Relaxed point defects in InAsF6 (R-3)

Each is one defect in a periodic cell, named by the atoms that it adds and removes. Nearby atoms may have rearranged, and its site needn't be the most stable one. Unless it was free, the lattice is the bulk crystal's, which may come from another functional.

One As vacancy (As7F48In8, net moment 1 μB), relaxed in r2SCAN:
63
Lattice="7.4481 4.3002 5.0401 -7.4481 4.3002 5.0401 0 -8.6003 5.0401" pbc="T T T"
F -0.68 0.276 1.687
F 1.784 0.863 2.224
F 0.932 -1.601 2.395
In -0.135 -4.38 2.735
In 0.191 -0.038 3.671
F -1.341 -1.161 4.345
F 0.008 1.797 4.444
F -3.335 0.815 4.702
F 2.613 2.934 4.818
In -3.443 -1.961 4.888
In 3.471 -1.973 4.91
F 1.687 -0.612 4.893
F -2.457 3.052 4.941
F 3.969 0.908 4.98
F 5.039 3.083 4.986
F -4.831 2.685 5.165
F 0.098 -5.749 5.422
In 0.003 3.925 5.383
F -1.585 -3.943 5.479
F 0.843 -3.437 5.547
In -6.572 3.791 5.655
As -3.315 1.978 5.996
As 3.866 2.317 5.995
As -0.239 -4.415 6.479
F -1.888 1.36 6.681
F -4.34 0.968 6.924
F 2.607 1.609 6.913
F 3.687 3.787 6.909
F 5.073 1.723 7.084
F -3.467 3.243 7.163
F -1.267 -5.441 7.421
F 1.152 -4.946 7.524
F 2.139 -1.653 7.514
F 4.556 -1.354 7.522
In 3.159 -6.019 7.618
F -0.499 -3.134 7.584
F 3.559 -3.627 7.75
F -3.398 -3.414 8.125
F -4.964 -1.469 8.072
F -1.102 5.179 8.216
F 0.123 3.032 8.256
F 1.369 5.167 8.297
As 3.394 -2.067 8.608
F -2.639 -1.159 8.867
As -3.925 -2.208 9.218
As 0.087 4.452 9.219
F 3.228 -0.575 9.479
F -5.34 -3.278 9.661
F 2.264 -2.828 9.696
F 4.685 -2.541 9.67
F -1.144 3.801 10.265
F 1.267 3.808 10.329
F 0.063 5.941 10.264
F -0.322 0.534 10.356
F -3.079 -2.945 10.548
F -4.553 -1.066 10.452
F 0.426 -1.601 11.472
As -0.047 -0.016 11.936
F 1.619 0.437 11.935
In 3.5 -1.981 12.155
F -1.665 -0.57 12.15
F -0.455 1.512 12.645
F 0.23 -0.577 13.739
